Relaxed point defects in Hf5ZrN5 (C2/m)

Each is one defect in a periodic cell, named by the atoms that it adds and removes. Nearby atoms may have rearranged, and its site needn't be the most stable one. Unless it was free, the lattice is the bulk crystal's, which may come from another functional.

O in place of one N atom (Hf30N29OZr6), relaxed in r2SCAN:
66
Lattice="-3.0138 6.8659 -6.0435 -6.0276 0 -12.0871 -10.1001 0 -0.0016" pbc="T T T"
N -13.047 4.578 -16.102
Hf -8.028 4.582 -16.101
Zr -15.112 4.572 -15.104
N -10.054 4.591 -15.092
Hf -12.088 4.577 -14.109
N -7.079 4.586 -14.111
Hf -14.08 2.29 -13.107
N -9.043 2.277 -13.081
Hf -9.04 4.508 -13.097
N -14.086 4.574 -13.08
Hf -11.083 2.282 -12.084
Hf -6.032 4.579 -12.088
Hf -13.13 0 -11.075
N -8.075 0 -11.1
N -13.118 2.287 -11.094
Hf -8.068 2.293 -11.062
Hf -13.127 4.575 -11.074
N -8.077 4.594 -11.11
N -10.033 2.288 -10.058
Hf -5.015 2.284 -10.057
N -15.08 4.578 -10.061
Hf -10.063 4.579 -10.071
N -15.079 0 -10.049
Hf -10.069 0 -10.048
N -12.101 0 -9.067
Zr -7.07 0 -9.127
Zr -12.098 2.294 -9.06
N -12.094 4.582 -9.068
Zr -7.051 4.566 -9.081
N -7.04 2.275 -9.049
Hf -14.079 0 -8.076
N -9.1 0 -8.065
Hf -9.075 2.289 -8.066
N -4.065 2.28 -8.067
N -9.111 4.581 -8.073
Hf -4.028 4.571 -8.071
Hf -11.059 0 -7.061
O -6.008 0 -7.051
Hf -6.026 2.358 -7.053
Hf -11.066 4.575 -7.064
N -11.072 2.292 -7.037
N -6.03 4.589 -7.037
Hf -8.085 0 -6.035
Hf -3.018 2.287 -6.044
Hf -8.07 4.584 -6.04
N -5.063 2.272 -5.066
N -10.105 4.579 -5.05
N -10.099 0 -5.05
Hf -5.026 0 -4.983
Hf -10.113 2.291 -5.031
Hf -5.055 4.573 -5.019
Hf -12.087 0 -4.024
N -7.023 0 -4.031
N -12.066 2.288 -4.018
Hf -7.05 2.287 -4.027
Zr -9.084 0 -3.018
N -4.028 0 -3.021
N -9.08 2.284 -3.024
Zr -4.037 2.299 -3.037
Hf -6.074 0 -2.036
N -1.041 0 -2.03
N -6.098 2.285 -2.029
Hf -1.015 2.295 -2.028
N -8.063 0 -0.993
Hf -2.995 0 -1.016
Hf -10.097 0 -0.001

Cu in place of one Hf atom (CuHf29N30Zr6), relaxed in r2SCAN:
66
Lattice="-3.0138 6.8659 -6.0435 -6.0276 0 -12.0871 -10.1001 0 -0.0016" pbc="T T T"
N -11.077 6.83 -17.125
Hf -16.175 6.857 -17.112
Hf -18.101 4.611 -16.06
N -13.036 4.572 -16.1
N -18.072 6.831 -16.038
Zr -15.101 4.564 -15.11
N -10.047 4.587 -15.128
N -15.119 6.862 -15.099
Zr -10.039 6.856 -15.108
Hf -12.088 4.573 -14.104
N -7.065 4.551 -14.103
N -12.122 6.86 -14.123
Hf -14.063 2.241 -13.105
N -9.013 2.265 -13.077
N -14.084 4.546 -13.083
Hf -9.026 4.568 -13.093
Hf -14.07 6.865 -13.096
N -9.021 6.865 -13.083
Cu -16.123 0.553 -12.089
Hf -11.074 2.277 -12.087
Hf -16.124 4.541 -12.087
Hf -11.074 6.859 -12.087
Hf -8.085 2.24 -11.068
N -13.135 2.265 -11.096
N -8.063 4.546 -11.09
Hf -13.122 4.568 -11.08
N -13.127 6.865 -11.09
Hf -8.077 6.865 -11.077
N -10.024 2.279 -10.06
N -15.082 4.551 -10.07
Hf -10.06 4.573 -10.069
Hf -10.093 0 -10.044
Hf -15.098 2.239 -10.034
N -10.025 6.86 -10.05
Zr -12.088 2.291 -9.071
N -7.035 2.269 -9.08
Zr -7.046 4.564 -9.063
Zr -12.108 6.856 -9.066
N -7.028 6.862 -9.074
N -12.101 4.587 -9.045
Hf -9.073 2.277 -8.067
N -4.052 2.303 -8.06
N -9.112 4.572 -8.073
Hf -4.047 4.611 -8.113
N -4.076 6.83 -8.135
Hf -3.991 0.002 -7.996
Hf -6.015 2.29 -7.05
Hf -11.032 4.619 -7.069
Hf -5.973 6.857 -7.06
N -11.067 2.313 -7.043
N -5.995 4.591 -7.033
N -11.07 6.829 -7.048
Hf -13.11 2.35 -6.044
Hf -8.06 4.58 -6.043
N -10.126 4.591 -5.053
Hf -10.105 2.29 -5.036
N -5.053 2.313 -5.043
Hf -5.088 4.619 -5.017
Hf -12.129 0.002 -4.089
N -12.068 2.302 -4.026
Hf -7.048 2.277 -4.019
N -9.085 2.269 -3.006
Zr -4.032 2.291 -3.015
Hf -11.122 2.24 -2.054
Hf -6.027 0 -2.041
N -6.096 2.279 -2.027

Cu in place of one Zr atom (CuHf30N30Zr5), relaxed in r2SCAN:
66
Lattice="-3.0138 6.8659 -6.0435 -6.0276 0 -12.0871 -10.1001 0 -0.0016" pbc="T T T"
Hf -9.037 6.864 -18.09
N -11.086 6.858 -17.178
Hf -16.079 6.863 -17.144
N -18.039 6.859 -16.157
N -13.027 4.588 -16.103
Hf -8.041 4.607 -16.098
Hf -13.02 6.864 -16.096
N -10.05 4.521 -15.121
Zr -15.101 4.585 -15.116
N -15.101 6.865 -15.112
Hf -12.063 4.597 -14.127
N -7.077 4.587 -14.122
N -12.167 6.857 -14.089
Hf -7.082 6.864 -14.149
Hf -14.062 2.284 -13.108
N -9.03 2.289 -13.085
N -14.076 4.58 -13.088
Hf -9.041 4.6 -13.135
Hf -14.118 6.865 -13.086
N -9.001 6.854 -13.057
Hf -11.059 2.291 -12.093
Hf -6.036 4.567 -12.092
Hf -11.081 6.865 -12.095
Hf -8.06 2.245 -11.058
N -13.115 2.283 -11.1
Hf -13.132 4.575 -11.077
N -8.064 4.57 -11.101
N -13.109 6.864 -11.104
N -10.016 2.279 -10.061
Hf -5.019 2.254 -10.06
N -15.088 4.562 -10.06
Hf -10.049 4.565 -10.071
Hf -15.101 6.863 -10.076
N -10.03 6.864 -10.072
Zr -12.09 2.279 -9.073
N -7.035 2.334 -9.085
N -12.092 4.577 -9.068
Zr -7.044 4.605 -9.068
Zr -12.094 6.865 -9.064
N -7.042 6.857 -9.079
Cu -7.161 0.255 -8.694
Hf -9.071 2.279 -8.076
N -4.063 2.277 -8.078
N -9.099 4.566 -8.081
Hf -4.035 4.568 -8.074
Hf -9.084 6.863 -8.073
N -4.057 6.864 -8.066
Hf -6.015 2.278 -7.07
Hf -11.051 4.582 -7.062
Hf -6.011 6.862 -7.088
N -11.067 2.285 -7.042
N -6.015 4.573 -7.041
N -11.076 6.865 -7.032
Hf -3.016 2.294 -6.047
Hf -8.044 4.571 -6.047
N -5.046 2.293 -5.056
N -10.102 4.58 -5.055
Hf -5.062 -0.001 -5.014
Hf -10.117 2.289 -5.03
Hf -5.04 4.619 -5.002
N -12.073 2.298 -4.017
Hf -7.033 2.299 -4.025
N -9.078 2.287 -3.024
Zr -4.028 2.252 -3.026
N -6.083 2.297 -2.038
Hf -1.023 2.296 -2.03

Cu in place of one N atom (CuHf30N29Zr6), relaxed in r2SCAN:
66
Lattice="-3.0138 6.8659 -6.0435 -6.0276 0 -12.0871 -10.1001 0 -0.0016" pbc="T T T"
Hf -18.117 4.587 -16.107
N -13.025 4.576 -16.095
Zr -15.105 4.567 -15.118
N -10.057 4.551 -15.122
N -17.138 4.553 -14.129
Hf -12.081 4.589 -14.103
N -9.037 2.243 -13.077
Hf -14.07 2.306 -13.101
Hf -8.977 4.446 -13.118
N -14.094 4.572 -13.087
Hf -11.075 2.295 -12.08
Hf -6.037 4.603 -12.092
Hf -13.114 0.002 -11.093
N -8.076 0.002 -11.125
N -13.112 2.285 -11.103
Hf -8.061 2.296 -11.069
N -8.05 4.549 -11.061
Hf -13.133 4.559 -11.075
N -15.058 0.002 -10.101
Hf -10.06 0.002 -10.061
Hf -15.103 2.283 -10.064
N -10.011 2.294 -10.051
N -15.086 4.584 -10.061
Hf -10.065 4.592 -10.081
Zr -7.078 0.002 -9.181
N -12.048 0.002 -9.111
Zr -12.091 2.303 -9.074
N -7.043 2.319 -9.078
Zr -7.044 4.575 -9.06
N -12.095 4.578 -9.049
Hf -14.011 0.002 -8.158
N -9.116 0.002 -8.082
N -14.124 2.317 -8.086
Hf -9.067 2.282 -8.059
Hf -14.116 4.595 -8.083
N -9.116 4.575 -8.084
Hf -11.064 0.002 -7.069
Hf -5.963 2.424 -7.075
Hf -11.057 4.564 -7.058
Cu -6.074 0.002 -6.997
N -11.08 2.298 -7.044
N -6.023 4.627 -7.033
Hf -3.023 2.267 -6.049
Hf -8.061 4.575 -6.036
Hf -8.232 0.002 -5.949
N -10.099 4.586 -5.059
N -10.183 0.002 -5.026
Hf -10.119 2.312 -5.032
N -5.037 2.321 -5.017
Hf -5.047 4.574 -5.026
Hf -5.021 0.002 -4.88
Hf -12.095 0.002 -4.005
N -7.023 0.002 -3.963
N -12.072 2.286 -4.018
Hf -7.051 2.278 -4.038
Zr -9.083 0.002 -3.019
N -4.031 0.002 -2.96
N -9.081 2.292 -3.005
Zr -4.03 2.295 -3.016
Hf -6.084 0.002 -1.988
N -1.042 0.002 -2.023
Hf -11.102 2.275 -2.04
N -6.102 2.295 -2.041
N -8.063 0.002 -0.999
Hf -2.99 0.002 -1.005
Hf -10.084 0.002 -0.015

Al in place of one Hf atom (AlHf29N30Zr6), relaxed in r2SCAN:
66
Lattice="-3.0138 6.8659 -6.0435 -6.0276 0 -12.0871 -10.1001 0 -0.0016" pbc="T T T"
Hf -18.117 4.574 -16.105
N -13.06 4.589 -16.109
Zr -15.126 4.586 -15.099
N -10.058 4.58 -15.11
Hf -12.098 4.576 -14.113
N -7.076 4.579 -14.117
Hf -14.09 2.289 -13.097
N -9.045 2.296 -13.078
N -14.079 4.581 -13.078
Hf -9.013 4.581 -13.11
Hf -11.099 2.263 -12.078
Hf -16.119 4.577 -12.095
Al -13.182 0 -11.081
N -8.061 0 -11.092
N -13.126 2.176 -11.089
Hf -8.082 2.286 -11.073
Hf -13.112 4.583 -11.079
N -8.069 4.576 -11.092
N -14.979 0 -10.127
Hf -10.071 0 -10.057
Hf -15.104 2.292 -10.061
N -10.046 2.277 -10.065
N -15.083 4.581 -10.06
Hf -10.065 4.573 -10.052
N -12.137 0 -9.175
Zr -7.039 0 -9.073
Zr -12.112 2.28 -9.056
N -7.044 2.286 -9.067
N -12.096 4.577 -9.069
Zr -7.051 4.576 -9.06
Hf -14.105 0 -8.083
N -9.105 0 -8.083
Hf -9.084 2.29 -8.069
N -4.062 2.287 -8.073
N -9.114 4.591 -8.056
Hf -4.026 4.573 -8.071
Hf -11.053 0 -7.05
Hf -5.999 2.285 -7.067
Hf -11.076 4.577 -7.054
N -6.015 0 -7.041
N -11.066 2.285 -7.035
N -6.031 4.57 -7.034
Hf -13.105 2.288 -6.051
Hf -8.06 0 -6.046
Hf -8.086 4.603 -6.035
N -10.107 0 -5.051
Hf -5.058 0 -5.026
Hf -10.098 2.283 -5.036
N -5.055 2.29 -5.048
Hf -5.068 4.58 -5.029
N -10.112 4.69 -5.045
Hf -12.089 0 -4.01
N -7.007 0 -4.009
N -12.069 2.285 -4.017
Hf -7.052 2.293 -4.008
Zr -9.082 0 -3.033
N -4.034 0 -3.025
N -9.082 2.289 -3.025
Zr -4.037 2.29 -3.017
Hf -6.085 0 -2.019
N -1.046 0 -2.025
N -6.1 2.275 -2.012
Hf -1.012 2.293 -2.027
Hf -3.008 0 -1.01
N -8.024 0 -0.897
Hf -10.102 0 -0.01

Al in place of one Zr atom (AlHf30N30Zr5), relaxed in r2SCAN:
66
Lattice="-3.0138 6.8659 -6.0435 -6.0276 0 -12.0871 -10.1001 0 -0.0016" pbc="T T T"
N -13.041 4.582 -16.099
Hf -8.025 4.586 -16.094
Zr -15.106 4.59 -15.108
N -10.056 4.726 -15.108
Hf -7.046 2.294 -14.103
Hf -12.086 4.586 -14.121
N -7.07 4.582 -14.117
Hf -14.073 2.289 -13.103
N -9.038 2.293 -13.084
N -14.079 4.579 -13.081
Hf -9.021 4.59 -13.104
Hf -6.032 0.002 -12.084
Hf -11.064 2.286 -12.083
Hf -6.034 4.584 -12.09
Hf -13.138 0.002 -11.066
N -13.118 2.291 -11.093
Hf -8.076 2.28 -11.069
Hf -13.125 4.581 -11.071
N -8.059 4.577 -11.088
N -7.976 0.002 -10.945
Hf -10.043 0.002 -10.073
N -10.028 2.288 -10.055
Hf -5.011 2.284 -10.051
N -15.079 4.576 -10.059
Hf -10.051 4.576 -10.069
N -5.097 0.002 -10.009
N -12.092 0.002 -9.065
Al -7.041 0.002 -9.065
N -7.042 2.144 -9.064
Zr -12.092 2.28 -9.065
N -12.092 4.577 -9.065
Zr -7.042 4.581 -9.064
N -8.987 0.002 -8.119
Hf -4.04 0.002 -8.055
Hf -9.073 2.284 -8.078
N -4.057 2.288 -8.074
N -9.105 4.576 -8.072
Hf -4.033 4.576 -8.06
N -6.108 0.002 -7.184
Hf -11.046 0.002 -7.064
Hf -6.008 2.281 -7.06
Hf -11.059 4.582 -7.059
N -11.065 2.291 -7.038
N -6.024 4.577 -7.041
Hf -8.052 0.002 -6.045
Hf -3.02 2.286 -6.047
Hf -8.05 4.584 -6.039
N -10.094 0.002 -5.058
Hf -5.06 0.002 -5.03
Hf -10.111 2.289 -5.028
N -5.045 2.293 -5.044
N -10.105 4.579 -5.049
Hf -5.063 4.59 -5.025
Hf -12.088 0.002 -4.011
N -7.021 0.002 -4.02
N -12.065 2.295 -4.015
Hf -7.037 2.295 -4.026
Zr -9.078 0.002 -3.021
N -4.028 0.002 -3.021
N -9.078 2.293 -3.022
Zr -4.028 2.289 -3.021
Hf -6.069 0.002 -2.032
N -1.036 0.002 -2.022
N -6.091 2.295 -2.028
N -8.062 0.002 -0.985
Hf -2.996 0.002 -1.012

Al in place of one N atom (AlHf30N29Zr6), relaxed in r2SCAN:
66
Lattice="-3.0138 6.8659 -6.0435 -6.0276 0 -12.0871 -10.1001 0 -0.0016" pbc="T T T"
N -10.088 4.544 -15.084
Zr -15.114 4.593 -15.108
N -12.126 2.298 -14.105
N -7.056 4.529 -14.075
Hf -12.105 4.57 -14.11
Hf -14.082 2.268 -13.08
N -9.041 2.301 -13.078
N -14.086 4.57 -13.082
Hf -9.014 4.591 -13.097
Hf -11.052 2.324 -12.092
Hf -6.027 4.577 -12.081
Hf -12.913 0.002 -11.161
N -8.119 0.002 -11.104
N -13.068 2.339 -11.108
Hf -8.048 2.278 -11.074
Hf -13.126 4.595 -11.073
N -8.066 4.573 -11.083
Al -15.107 0.002 -10.156
Hf -10.056 0.002 -10.06
N -10.021 2.301 -10.065
N -15.076 4.633 -10.055
Hf -10.051 4.583 -10.051
Hf -5 2.452 -10.019
N -12.046 0.002 -9.051
Zr -12.101 2.278 -9.065
N -12.083 4.568 -9.073
Zr -7.047 4.583 -9.064
Zr -7.159 0.002 -8.976
N -7.074 2.326 -9.04
Hf -9.091 2.3 -8.067
N -9.112 4.572 -8.062
Hf -4.02 4.587 -8.062
N -9.164 0.002 -8.041
N -4.042 2.341 -8.031
Hf -3.968 0.002 -7.931
Hf -6 2.279 -7.053
Hf -11.082 0.002 -7.044
N -6.042 0.002 -6.992
N -11.073 2.3 -7.039
Hf -11.068 4.602 -7.036
N -6.027 4.569 -7.034
Hf -8.075 0.002 -6.019
Hf -3.013 2.293 -6.038
Hf -8.038 4.546 -6.049
N -10.103 0.002 -5.051
N -10.054 4.531 -5.065
Hf -5.07 0.002 -5.022
Hf -10.112 2.275 -5.029
N -5.052 2.297 -5.039
Hf -5.034 4.592 -5.03
Hf -12.108 0.002 -4.046
N -7.015 0.002 -4.013
N -12.062 2.237 -4.012
Hf -7.038 2.287 -4.008
Hf -1.987 4.419 -3.976
N -7.007 4.569 -4.021
Zr -9.069 0.002 -3.041
N -4.03 0.002 -3.027
N -9.069 2.303 -3.03
Zr -4.034 2.287 -3.02
N -1.09 0.002 -2.107
Hf -6.043 0.002 -2.05
Hf -1.007 2.284 -2.018
N -8.003 0.002 -1.048
Hf -3.018 0.002 -1.025
Hf -10.199 0.002 -0.217

Ru in place of one Hf atom (Hf29N30RuZr6), relaxed in r2SCAN:
66
Lattice="-3.0138 6.8659 -6.0435 -6.0276 0 -12.0871 -10.1001 0 -0.0016" pbc="T T T"
Hf -18.129 4.601 -16.11
N -13.027 4.586 -16.113
Zr -15.11 4.57 -15.106
N -10.046 4.601 -15.133
Hf -12.089 4.579 -14.117
N -7.075 4.573 -14.127
Hf -14.089 2.272 -13.093
N -9.01 2.269 -13.074
N -14.08 4.573 -13.084
Hf -9.018 4.579 -13.099
Hf -11.074 2.304 -12.087
Hf -16.124 4.577 -12.087
Hf -13.165 0.002 -11.083
N -8.048 0.002 -11.096
N -13.138 2.268 -11.099
Hf -8.058 2.271 -11.08
Hf -13.129 4.579 -11.074
N -8.067 4.572 -11.089
N -15.083 0.002 -10.052
Hf -10.087 0.002 -10.056
Hf -15.115 2.269 -10.067
N -10.014 2.284 -10.069
Hf -10.059 4.579 -10.056
N -15.073 4.573 -10.046
N -12.095 0.002 -9.089
Zr -7.034 0.002 -9.07
Zr -12.096 2.3 -9.063
N -7.033 2.269 -9.089
Zr -7.038 4.571 -9.067
N -12.101 4.601 -9.04
N -9.1 0.002 -8.089
Hf -9.075 2.291 -8.074
N -4.061 2.297 -8.083
Hf -14.118 4.601 -8.063
N -9.12 4.586 -8.06
Hf -14.102 0.002 -8.031
Hf -11.054 0.002 -7.054
N -6.018 0.002 -7.054
Hf -6.004 2.291 -7.056
N -11.066 2.298 -7.041
Hf -11.075 4.598 -7.05
N -5.996 4.602 -7.031
Hf -8.06 0.002 -6.043
Hf -13.11 2.293 -6.044
Hf -8.06 4.566 -6.043
N -10.124 4.603 -5.056
N -10.101 0.002 -5.032
Hf -5.066 0.002 -5.032
Hf -10.116 2.292 -5.03
N -5.053 2.298 -5.045
Hf -5.045 4.599 -5.037
Hf -12.117 0.002 -4.056
N -7.02 0.002 -3.998
N -12.059 2.296 -4.002
Hf -7.045 2.291 -4.012
Zr -9.085 0.002 -3.015
N -4.025 0.002 -2.998
N -9.088 2.269 -2.997
Zr -4.024 2.299 -3.023
Hf -6.033 0.002 -2.03
N -1.039 0.002 -2.036
Hf -11.105 2.269 -2.02
N -6.106 2.285 -2.017
N -8.072 0.002 -0.989
Hf -2.957 0.002 -1.002
Ru -10.097 0.002 -0.002

Ru in place of one Zr atom (Hf30N30RuZr5), relaxed in r2SCAN:
66
Lattice="-3.0138 6.8659 -6.0435 -6.0276 0 -12.0871 -10.1001 0 -0.0016" pbc="T T T"
N -13.028 4.589 -16.096
Hf -8.03 4.592 -16.099
Zr -15.106 4.591 -15.109
N -10.056 4.6 -15.108
Hf -7.045 2.304 -14.108
Hf -12.082 4.592 -14.117
N -7.083 4.589 -14.119
Hf -14.072 2.287 -13.104
N -9.031 2.298 -13.078
N -14.071 4.584 -13.082
Hf -9.034 4.598 -13.111
Hf -6.03 0.002 -12.069
Hf -11.067 2.288 -12.082
Hf -6.029 4.582 -12.09
Hf -13.087 0.002 -11.095
N -8.049 0.002 -11.07
N -13.127 2.286 -11.092
Hf -8.064 2.271 -11.06
Hf -13.124 4.583 -11.069
N -8.066 4.573 -11.094
N -15.091 0.002 -10.068
Hf -10.027 0.002 -10.053
N -10.014 2.281 -10.053
Hf -5.016 2.278 -10.056
N -15.085 4.566 -10.055
Hf -10.052 4.566 -10.064
N -12.092 0.002 -9.065
Ru -7.042 0.001 -9.065
Zr -12.092 2.279 -9.066
N -7.042 2.269 -9.064
N -12.092 4.581 -9.065
Zr -7.042 4.62 -9.064
N -9.093 0.002 -8.062
Hf -4.057 0.002 -8.077
Hf -9.068 2.278 -8.073
N -4.069 2.281 -8.076
N -9.099 4.566 -8.076
Hf -4.031 4.566 -8.065
N -6.034 0.002 -7.058
Hf -6.021 2.272 -7.068
Hf -11.059 4.584 -7.061
Hf -11.097 0.002 -7.036
N -11.057 2.286 -7.039
N -6.017 4.573 -7.034
Hf -8.054 0.002 -6.06
Hf -3.016 2.288 -6.047
Hf -8.054 4.583 -6.038
N -10.085 0.002 -5.066
N -5.052 2.298 -5.051
Hf -5.05 0.002 -5
Hf -10.111 2.287 -5.026
N -10.114 4.585 -5.049
Hf -5.051 4.599 -5.017
Hf -12.079 0.002 -4.024
N -7.017 0.002 -4.028
N -12.072 2.304 -4.011
Hf -7.039 2.304 -4.021
Zr -9.078 0.002 -3.022
N -4.028 0.002 -3.022
N -9.078 2.289 -3.021
Zr -4.028 2.25 -3.02
Hf -6.077 0.002 -2.02
N -1.038 0.002 -2.013
N -6.085 2.304 -2.033
N -8.072 0.002 -0.978
Hf -3.007 0.002 -1.042

Ru in place of one N atom (Hf30N29RuZr6), relaxed in r2SCAN:
66
Lattice="-3.0138 6.8659 -6.0435 -6.0276 0 -12.0871 -10.1001 0 -0.0016" pbc="T T T"
N -13.024 4.573 -16.096
N -10.06 4.542 -15.131
Zr -15.097 4.56 -15.132
N -17.127 4.533 -14.141
Hf -12.087 4.592 -14.107
N -9.027 2.233 -13.084
Hf -14.073 2.3 -13.104
Hf -8.999 4.422 -13.116
N -14.105 4.57 -13.091
Hf -11.077 2.297 -12.083
Hf -6.042 4.583 -12.097
Hf -13.094 0 -11.109
N -8.068 0 -11.127
N -13.107 2.284 -11.108
Hf -8.067 2.288 -11.07
N -8.057 4.538 -11.059
Hf -13.14 4.557 -11.078
N -15.042 0 -10.12
Hf -10.071 0 -10.069
Hf -15.101 2.29 -10.075
N -10.01 2.293 -10.052
N -15.094 4.584 -10.061
Hf -10.069 4.59 -10.066
Zr -7.07 0 -9.183
N -12.052 0 -9.118
Zr -12.083 2.306 -9.088
N -7.047 2.324 -9.088
N -12.104 4.577 -9.053
Zr -7.053 4.576 -9.063
Hf -14 0 -8.168
N -9.133 0 -8.088
N -14.113 2.333 -8.097
Hf -9.073 2.274 -8.064
Hf -14.117 4.596 -8.091
N -9.117 4.57 -8.079
Hf -11.085 0 -7.076
Hf -5.985 2.444 -7.073
Hf -11.059 4.566 -7.061
Ru -6.078 0 -6.984
N -11.091 2.296 -7.047
N -6.014 4.633 -7.04
Hf -3.028 2.283 -6.054
Hf -8.063 4.569 -6.039
Hf -8.282 0 -5.93
N -10.094 4.582 -5.064
N -10.218 0 -5.014
Hf -10.126 2.309 -5.034
N -5.044 2.328 -5.015
Hf -5.053 4.578 -5.026
Hf -5.001 0 -4.86
Hf -2.011 0 -3.998
N -12.08 2.282 -4.017
Hf -7.055 2.276 -4.022
Hf -12.087 4.576 -4.032
N -7.035 0 -3.946
Zr -9.097 0 -3.011
N -9.09 2.288 -3.009
Zr -4.039 2.29 -3.02
N -4.035 0 -2.931
Hf -6.083 0 -1.979
N -1.05 0 -2.018
Hf -11.103 2.27 -2.047
N -6.104 2.296 -2.035
N -8.064 0 -0.998
Hf -2.995 0 -1.003
Hf -10.08 0 -0.02

Ir in place of one Hf atom (Hf29IrN30Zr6), relaxed in r2SCAN:
66
Lattice="-3.0138 6.8659 -6.0435 -6.0276 0 -12.0871 -10.1001 0 -0.0016" pbc="T T T"
Hf -18.11 4.616 -16.089
N -13.062 4.586 -16.104
Zr -15.143 4.634 -15.107
N -10.05 4.601 -15.117
N -7.074 4.501 -14.145
Hf -12.081 4.574 -14.127
Hf -14.065 2.273 -13.12
N -9.043 2.309 -13.098
N -14.08 4.568 -13.097
Hf -8.966 4.632 -13.138
Hf -11.068 2.295 -12.108
Hf -16.126 4.506 -12.095
N -8.032 0.002 -11.116
N -13.101 2.259 -11.102
Hf -8.099 2.273 -11.088
Hf -13.13 4.545 -11.086
N -8.077 4.576 -11.087
Hf -13.191 0.002 -11.029
N -15.133 0.002 -10.169
Hf -10.004 0.002 -10.086
N -10.049 2.284 -10.061
N -15.104 4.586 -10.092
Hf -10.081 4.553 -10.062
Hf -15.096 2.255 -10.046
N -12.006 0.002 -9.179
Zr -6.972 0.002 -9.08
Zr -12.129 2.236 -9.064
N -7.036 2.269 -9.073
Zr -7.052 4.547 -9.066
N -12.109 4.559 -9.075
N -9.055 0.002 -8.106
Hf -9.067 2.296 -8.083
N -4.06 2.369 -8.102
N -9.111 4.58 -8.085
Hf -4.05 4.611 -8.103
Hf -11.006 0.002 -7.077
Hf -5.951 2.238 -7.095
N -11.067 2.302 -7.053
Hf -11.05 4.597 -7.077
N -6.03 4.561 -7.055
Ir -13.574 0.002 -6.995
N -6.15 0.002 -7.019
Hf -13.112 2.365 -6.051
Hf -8.054 4.576 -6.064
Hf -8.113 0.002 -6.014
N -10.15 0.002 -5.061
N -10.087 4.612 -5.059
Hf -5.128 0.001 -5.009
Hf -10.116 2.325 -5.042
N -5.063 2.294 -5.044
Hf -5.085 4.597 -5.045
N -7.067 0.002 -4.023
Hf -2.017 0.002 -4.045
N -12.09 2.284 -4.048
Hf -7.067 2.318 -4.019
N -4.044 0.002 -3.065
Zr -9.093 0.003 -3.045
N -9.095 2.312 -3.031
Zr -4.039 2.323 -3.022
N -1.083 0.002 -2.07
Hf -1.037 2.259 -2.059
Hf -6.089 0.002 -2.036
N -6.098 2.291 -2.042
N -8.064 0.002 -1.004
Hf -3.044 0.002 -1.026
Hf -10.129 0.002 -0.077

Ir in place of one Zr atom (Hf30IrN30Zr5), relaxed in r2SCAN:
66
Lattice="-3.0138 6.8659 -6.0435 -6.0276 0 -12.0871 -10.1001 0 -0.0016" pbc="T T T"
Hf -9.038 6.852 -18.087
Hf -16.063 6.849 -17.158
N -11.12 6.822 -17.234
N -17.992 6.803 -16.229
N -13.032 4.58 -16.098
Hf -8.039 4.586 -16.105
Hf -13.03 6.851 -16.093
N -10.056 4.469 -15.14
Zr -15.105 4.58 -15.12
N -15.127 6.858 -15.109
Hf -12.065 4.596 -14.127
N -7.089 4.584 -14.121
N -12.269 6.818 -14.089
Hf -14.065 2.281 -13.104
N -9.031 2.278 -13.087
N -14.086 4.579 -13.091
Hf -9.064 4.576 -13.146
Hf -14.144 6.858 -13.087
N -8.942 6.74 -12.931
Hf -11.073 2.281 -12.104
Hf -6.041 4.557 -12.098
Hf -8.078 2.22 -11.071
N -13.132 2.272 -11.098
Hf -13.139 4.563 -11.086
N -8.072 4.566 -11.105
N -13.105 6.846 -11.105
N -10.014 2.267 -10.055
N -15.093 4.558 -10.071
Hf -10.06 4.558 -10.066
Hf -15.1 6.865 -10.082
N -10.033 6.852 -10.07
Hf -5.032 2.233 -10.045
N -7.061 2.495 -9.18
Zr -12.085 2.277 -9.089
N -12.097 4.574 -9.073
Zr -7.049 4.609 -9.071
N -7.039 6.844 -9.084
Zr -12.091 6.858 -9.071
Ir -6.962 0.602 -8.473
Hf -4.103 0.009 -8.139
Hf -9.075 2.274 -8.07
N -4.038 2.299 -8.067
Hf -14.118 4.583 -8.093
N -9.113 4.565 -8.094
Hf -9.085 6.861 -8.068
N -4.057 6.863 -8.071
N -11.073 2.281 -7.058
Hf -11.052 4.573 -7.065
Hf -6.02 6.857 -7.093
Hf -5.965 2.391 -6.999
N -5.998 4.6 -7.05
N -11.081 6.853 -7.042
Hf -8.073 0.012 -6.065
Hf -8.05 4.561 -6.062
Hf -13.098 2.292 -6.046
N -10.098 4.566 -5.059
Hf -5.06 0 -5.008
Hf -10.114 2.274 -5.04
N -5.024 2.297 -5.041
Hf -5.042 4.625 -4.986
N -12.08 2.29 -4.019
Hf -7.03 2.29 -4.008
Zr -4.033 2.244 -3.02
N -9.079 2.283 -3.03
N -6.084 2.292 -2.034
Hf -1.023 2.284 -2.039
